Relaxed structures: Pnnm PtO2(110) on P42/mnm SnO2(100)

3 cells of PtO2(110) on 4 of SnO2(100), with [1-10] along [001]; the film is strained by +0.4% and +0.4% in the plane and +0.1% along its normal. The learned potential PET-MAD placed the film on the substrate, for up to three pairs of terminations. DFT then relaxed up to 6 Å on each side of the interface, with the rest of the substrate held and the rest of the film rigid, and the same atoms of each slab alone.

The interface (148 O, 42 Pt and 32 Sn atoms), relaxed in r2SCAN+rVV10:
222
Lattice="6.4097 0 0 0 9.5039 0 0 0 56" pbc="T T F"
O 3.204 1.725 7.382
O 6.409 1.725 7.382
O 3.204 6.477 7.382
O 6.409 6.477 7.382
Sn 1.601 2.321 8.416
Sn 4.806 2.321 8.416
Sn 1.601 7.073 8.416
Sn 4.806 7.073 8.416
O 0 3.425 9.275
O 3.205 3.425 9.275
O 0 8.177 9.275
O 3.205 8.177 9.275
O 1.601 0.973 9.933
O 4.806 0.973 9.933
O 1.601 5.725 9.933
O 4.806 5.725 9.933
Sn 3.203 0.005 10.818
Sn 6.408 0.005 10.818
Sn 3.203 4.757 10.818
Sn 6.408 4.757 10.818
O 1.601 3.822 11.725
O 4.806 3.822 11.725
O 1.601 8.574 11.725
O 4.806 8.574 11.725
O 0 1.451 12.277
O 3.205 1.451 12.277
O 0 6.203 12.277
O 3.205 6.203 12.277
Sn 1.602 2.376 13.19
Sn 4.807 2.376 13.19
Sn 1.602 7.128 13.19
Sn 4.807 7.128 13.19
O 0 3.3 14.113
O 3.205 3.3 14.113
O 0 8.052 14.113
O 3.205 8.052 14.113
O 1.602 0.923 14.642
O 4.807 0.923 14.642
O 1.602 5.676 14.642
O 4.807 5.676 14.642
Sn 0 0 15.566
Sn 3.205 0 15.566
Sn 0 4.752 15.566
Sn 3.205 4.752 15.566
O 1.602 3.828 16.489
O 4.807 3.828 16.489
O 1.602 8.58 16.489
O 4.807 8.58 16.489
O 0 1.452 17.018
O 3.205 1.452 17.018
O 0 6.204 17.018
O 3.205 6.204 17.018
Sn 1.602 2.376 17.942
Sn 4.807 2.376 17.942
Sn 1.602 7.128 17.942
Sn 4.807 7.128 17.942
O 0 3.3 18.865
O 3.205 3.3 18.865
O 0 8.052 18.865
O 3.205 8.052 18.865
O 1.602 0.923 19.394
O 4.807 0.923 19.394
O 1.602 5.676 19.394
O 4.807 5.676 19.394
Sn 0 0 20.318
Sn 3.205 0 20.318
Sn 0 4.752 20.318
Sn 3.205 4.752 20.318
O 1.596 3.785 21.152
O 4.817 3.809 21.238
O 1.595 8.55 21.188
O 4.813 8.56 21.214
O 3.228 1.388 21.829
O 6.381 1.418 21.804
O 3.234 6.15 21.841
O 6.38 6.186 21.805
Sn 1.597 2.322 22.604
Sn 1.584 7.107 22.652
Sn 4.829 7.211 22.739
Sn 4.826 2.456 22.786
O 3.096 3.399 23.412
O 0.144 3.389 23.516
O 3.136 8.129 23.466
O 0.074 8.156 23.593
O 4.805 1.015 24.178
O 1.585 5.758 24.226
O 4.866 5.904 24.323
O 1.561 1.06 24.375
Sn 3.287 4.734 24.897
Sn 3.184 9.464 24.959
Sn 0.009 4.675 25.114
Sn 6.361 9.487 25.219
O 4.778 3.502 25.328
O 4.698 8.488 25.665
O 1.75 8.613 26.165
O 1.859 4.351 26.261
O 5.928 1.364 26.98
O 5.796 4.831 27.096
O 6.049 7.854 27.314
O 3.509 6.314 27.785
O 3.556 0.005 27.909
O 3.531 3.103 27.861
Pt 5.543 3.116 28.212
Pt 2.276 4.695 28.222
Pt 2.265 7.956 28.17
Pt 2.332 1.566 28.291
Pt 5.525 6.318 28.347
Pt 5.565 9.443 28.347
O 1.092 3.124 28.608
O 1.105 6.3 28.603
O 1.12 9.502 28.699
O 5.18 1.582 29.44
O 5.138 4.649 29.45
O 5.119 7.884 29.539
O 2.615 4.724 30.208
O 2.599 7.853 30.184
O 2.629 1.542 30.273
O 0.283 6.289 31.14
O 0.295 3.123 31.152
O 0.281 9.456 31.168
Pt 5.481 1.549 31.43
Pt 2.287 3.129 31.434
Pt 5.479 4.696 31.427
Pt 2.28 6.29 31.415
Pt 2.279 9.449 31.426
Pt 5.472 7.872 31.459
O 4.268 3.124 31.741
O 4.262 6.282 31.731
O 4.263 9.462 31.735
O 1.985 1.537 32.636
O 1.985 4.705 32.636
O 1.985 7.873 32.636
O 5.788 1.545 33.408
O 5.788 4.713 33.408
O 5.788 7.881 33.408
O 3.497 3.12 34.318
O 3.497 6.288 34.318
O 3.497 9.456 34.318
Pt 2.275 1.542 34.619
Pt 5.481 3.125 34.619
Pt 2.275 4.71 34.619
Pt 5.481 6.293 34.619
Pt 2.275 7.878 34.619
Pt 5.481 9.461 34.619
O 1.054 3.131 34.926
O 1.054 6.299 34.926
O 1.054 9.467 34.926
O 5.173 1.537 35.83
O 5.173 4.705 35.83
O 5.173 7.873 35.83
O 2.566 1.545 36.601
O 2.566 4.713 36.601
O 2.566 7.881 36.601
O 0.275 3.12 37.512
O 0.275 6.288 37.512
O 0.275 9.456 37.512
Pt 5.463 1.542 37.812
Pt 2.259 3.125 37.812
Pt 5.463 4.71 37.812
Pt 2.259 6.293 37.812
Pt 5.463 7.878 37.812
Pt 2.259 9.461 37.812
O 4.243 3.131 38.12
O 4.243 6.299 38.12
O 4.243 9.467 38.12
O 1.952 1.537 39.023
O 1.952 4.705 39.023
O 1.952 7.873 39.023
O 5.754 1.545 39.794
O 5.754 4.713 39.794
O 5.754 7.881 39.794
O 3.463 3.12 40.705
O 3.463 6.288 40.705
O 3.463 9.456 40.705
Pt 2.242 1.542 41.006
Pt 5.447 3.125 41.006
Pt 2.242 4.71 41.006
Pt 5.447 6.293 41.006
Pt 2.242 7.878 41.006
Pt 5.447 9.461 41.006
O 1.021 3.131 41.313
O 1.021 6.299 41.313
O 1.021 9.467 41.313
O 5.14 1.537 42.217
O 5.14 4.705 42.217
O 5.14 7.873 42.217
O 2.533 1.545 42.988
O 2.533 4.713 42.988
O 2.533 7.881 42.988
O 0.252 3.127 43.909
O 0.252 6.295 43.909
O 0.252 9.463 43.909
Pt 5.442 1.544 44.2
Pt 2.24 3.128 44.197
Pt 5.442 4.712 44.2
Pt 2.24 6.296 44.197
Pt 5.442 7.879 44.2
Pt 2.24 9.464 44.197
O 4.221 3.127 44.502
O 4.221 6.295 44.502
O 4.221 9.463 44.502
O 1.953 1.543 45.408
O 1.953 4.711 45.408
O 1.953 7.879 45.408
O 5.735 1.547 46.154
O 5.735 4.715 46.154
O 5.735 7.883 46.154
O 3.55 3.132 47.349
O 3.55 6.3 47.349
O 3.55 9.468 47.349
Pt 2.324 1.548 47.403
Pt 5.539 3.131 47.401
Pt 2.324 4.716 47.403
Pt 5.539 6.299 47.401
Pt 2.324 7.884 47.403
Pt 5.539 9.467 47.401
O 1.111 3.131 47.7
O 1.111 6.298 47.7
O 1.111 9.466 47.7
O 5.42 1.545 48.593
O 5.42 4.713 48.593
O 5.42 7.881 48.593

The strained slab of Pnnm PtO2(110) alone (84 O and 42 Pt atoms), relaxed in r2SCAN+rVV10:
126
Lattice="6.4097 0 0 0 9.5039 0 0 0 35.84" pbc="T T F"
O 5.416 1.544 7.117
O 5.416 4.712 7.117
O 5.416 7.88 7.117
O 3.376 3.128 8.08
O 3.377 6.296 8.08
O 3.377 9.464 8.08
O 0.947 3.128 8.198
O 0.947 6.296 8.198
O 0.947 9.464 8.198
Pt 5.366 3.128 8.319
Pt 5.366 6.296 8.32
Pt 5.366 9.464 8.32
Pt 2.163 1.544 8.375
Pt 2.163 4.712 8.375
Pt 2.163 7.88 8.375
O 5.253 1.544 9.56
O 5.253 4.712 9.56
O 5.253 7.88 9.56
O 2.59 1.543 10.348
O 2.59 4.711 10.348
O 2.59 7.879 10.348
O 0.347 3.129 11.197
O 0.347 6.297 11.197
O 0.347 9.465 11.197
Pt 5.528 1.545 11.527
Pt 5.529 4.714 11.527
Pt 5.529 7.882 11.527
Pt 2.326 3.127 11.557
Pt 2.326 6.295 11.557
Pt 2.326 9.463 11.557
O 4.317 3.129 11.845
O 4.317 6.297 11.845
O 4.317 9.465 11.845
O 2.031 1.542 12.745
O 2.031 4.71 12.745
O 2.031 7.878 12.745
O 5.834 1.55 13.517
O 5.834 4.718 13.517
O 5.834 7.886 13.517
O 3.543 3.126 14.427
O 3.543 6.294 14.427
O 3.543 9.462 14.427
Pt 2.322 1.548 14.728
Pt 5.527 3.131 14.728
Pt 2.322 4.716 14.728
Pt 5.527 6.298 14.728
Pt 2.322 7.884 14.728
Pt 5.527 9.466 14.728
O 1.101 3.136 15.035
O 1.101 6.304 15.035
O 1.101 9.472 15.035
O 5.22 1.542 15.939
O 5.22 4.71 15.939
O 5.22 7.878 15.939
O 2.613 1.55 16.71
O 2.613 4.718 16.71
O 2.613 7.886 16.71
O 0.322 3.126 17.621
O 0.322 6.294 17.621
O 0.322 9.462 17.621
Pt 5.51 1.548 17.921
Pt 2.306 3.131 17.921
Pt 5.51 4.716 17.921
Pt 2.306 6.298 17.921
Pt 5.51 7.884 17.921
Pt 2.306 9.466 17.921
O 4.289 3.136 18.228
O 4.289 6.304 18.228
O 4.289 9.472 18.228
O 1.998 1.542 19.132
O 1.998 4.71 19.132
O 1.998 7.878 19.132
O 5.801 1.55 19.903
O 5.801 4.718 19.903
O 5.801 7.886 19.903
O 3.51 3.126 20.814
O 3.51 6.294 20.814
O 3.51 9.462 20.814
Pt 2.288 1.548 21.115
Pt 5.494 3.131 21.115
Pt 2.288 4.716 21.115
Pt 5.494 6.298 21.115
Pt 2.288 7.884 21.115
Pt 5.494 9.466 21.115
O 1.068 3.136 21.422
O 1.068 6.304 21.422
O 1.068 9.472 21.422
O 5.186 1.542 22.326
O 5.186 4.71 22.326
O 5.186 7.878 22.326
O 2.579 1.55 23.097
O 2.579 4.718 23.097
O 2.579 7.886 23.097
O 0.298 3.133 24.018
O 0.298 6.301 24.018
O 0.298 9.469 24.018
Pt 5.489 1.549 24.309
Pt 2.287 3.133 24.306
Pt 5.489 4.717 24.309
Pt 2.287 6.301 24.306
Pt 5.489 7.885 24.309
Pt 2.287 9.469 24.306
O 4.267 3.132 24.611
O 4.267 6.301 24.611
O 4.267 9.468 24.611
O 1.999 1.549 25.517
O 1.999 4.717 25.517
O 1.999 7.885 25.517
O 5.782 1.552 26.263
O 5.782 4.72 26.263
O 5.782 7.888 26.263
Pt 2.37 1.554 27.512
O 3.596 3.138 27.458
Pt 5.586 3.136 27.51
Pt 2.37 4.722 27.512
O 3.596 6.305 27.458
Pt 5.586 6.304 27.51
Pt 2.37 7.89 27.512
O 3.596 9.473 27.458
Pt 5.586 9.472 27.51
O 1.157 3.136 27.809
O 1.157 6.304 27.809
O 1.157 9.472 27.809
O 5.466 1.551 28.702
O 5.466 4.719 28.702
O 5.466 7.887 28.702
